Relaxed surfaces of In2TiSe5 (C2/m)

Miller indices refer to the conventional cell with roughly a = 6.7 Å, b = 19.3 Å, c = 6.8 Å, beta = 111.5°. A slab's termination, or an adsorbate's site, needn't be the most stable one. Unless it was free, the lattice is the bulk crystal's, which may come from another functional.

A (11-2) slab (16 In, 40 Se and 8 Ti atoms), relaxed in r2SCAN:
64
Lattice="10.4646 0 0 3.4092 12.1103 0 0 0 27.8941" pbc="T T F"
Se 5.854 6.684 7.63
Se 9.068 5.451 7.838
Se 10.351 8.584 8.48
Se 2.981 4.692 8.563
Se 13.376 10.93 8.639
In 11.38 6.219 8.748
Ti 7.79 7.516 8.782
Se 7.309 9.93 8.758
Se 6.284 3.429 9.304
Se 10.557 2.68 9.54
Ti 5.088 5.653 9.699
In 5.026 9.814 9.831
In 12.058 9.303 10.234
In 8.683 4.462 10.353
In 9.708 0.565 10.598
Se 3.745 1.274 10.7
Se 3.725 7.727 10.665
Se 7.13 6.786 10.938
In 2.198 3.56 11.049
Se 7.189 0.361 11.079
Se 11 5.756 11.439
Ti 5.654 2.652 11.571
Se 4.5 11.423 11.999
Se 4.493 4.724 12.107
Se 7.812 10.319 12.58
Se 7.842 3.734 12.768
Se 11.784 9.506 12.891
Ti 3.327 0.423 13.065
Se 1.762 2.583 13.52
In 10.059 11.599 13.535
In 11.045 7.128 13.725
Se 5.128 8.084 13.908
Se 5.191 1.708 13.986
In 9.738 2.664 14.169
Se 8.556 7.21 14.374
In 3.668 10.303 14.359
Ti 6.991 9.369 14.829
Se 8.999 0.286 15.003
Se 2.476 6.058 15.126
Se 5.916 11.584 15.314
Se 5.826 5.068 15.787
Se 9.228 10.48 15.895
Ti 4.664 7.14 16.324
Se 9.783 4.036 16.455
In 8.121 6.232 16.845
Se 3.129 9.432 16.815
Se 3.189 3.007 16.956
Se 6.594 2.065 17.229
Se 6.573 8.518 17.194
In 11.075 9.227 17.296
In 1.636 5.331 17.541
In 8.725 0.489 17.66
In 8.702 12.088 18.064
Ti 5.23 4.139 18.195
Se 10.226 7.112 18.354
Se 4.034 6.364 18.59
Ti 2.529 2.276 19.112
In 9.403 3.573 19.146
Se 6.419 11.973 19.136
Se 7.338 5.1 19.331
Se 10.816 10.972 19.255
Se 10.432 1.208 19.415
Se 1.251 4.341 20.056
Se 4.464 3.108 20.264

A (131) slab (16 In, 40 Se and 8 Ti atoms), relaxed in r2SCAN with the first 24 atoms held:
64
Lattice="10.9992 0 0 -2.9643 11.4802 0 0 0 28.0442" pbc="T T F"
Ti 2.678 5.886 11.895
Se 0.114 6 11.943
Se 5.243 5.984 11.97
In -1.968 10.617 12.192
In 1.682 10.419 12.532
Se 2.564 3.556 12.781
Se 8.435 3.572 12.754
Ti 0 3.67 12.829
In 8.321 0.873 13.426
Se -0.023 1.041 13.549
Se 5.666 1.063 13.51
Se 5.605 9.574 13.991
Se -0.248 9.538 14.053
Se 2.655 6.568 14.534
Se 8.344 6.59 14.495
In 0 6.758 14.619
Ti 8.321 3.961 15.216
Se -0.114 4.059 15.291
Se 5.757 4.075 15.263
In 3.675 8.692 15.512
In 7.324 8.495 15.852
Se 3.078 1.647 16.074
Se 8.207 1.631 16.102
Ti 5.643 1.745 16.149
Se 8.316 1.726 7.152
Se 1.969 10.615 7.258
Se 8.258 10.247 7.934
In 6.324 0.888 8.467
Se -0.637 7.445 8.535
Se 5.486 7.895 8.538
In -0.157 9.98 8.481
In 9.883 0.793 8.926
Se 4.92 3.076 9.088
Ti 8.045 7.794 9.064
Se 7.743 5.359 9.297
Se 2.752 5.606 9.475
Ti 5.369 5.637 9.605
Se 0.014 2.882 10.068
In 2.591 2.886 10.193
Se 2.946 0.024 10.706
Se 8.019 0.012 10.68
Se 2.62 8.512 11.137
In 5.244 8.814 11.11
Se 7.924 8.414 11.453
Se -2.568 10.698 16.591
In 0.113 10.297 16.934
Se 2.736 10.599 16.907
Se 5.375 7.607 17.338
Se 0.302 7.619 17.364
In 5.73 4.745 17.851
Se 8.307 4.749 17.976
Ti 2.952 1.994 18.439
Se 5.569 2.025 18.569
Se 0.577 2.272 18.747
Se 3.401 4.555 18.957
Ti -2.689 11.317 18.98
In -1.562 6.838 19.119
Se 8.958 0.186 19.51
Se -0.129 11.216 19.506
In 1.997 6.743 19.578
In 5.513 9.131 19.563
Se 8.098 8.864 20.11
Se 3.387 8.496 20.786
Se 0.004 5.905 20.892
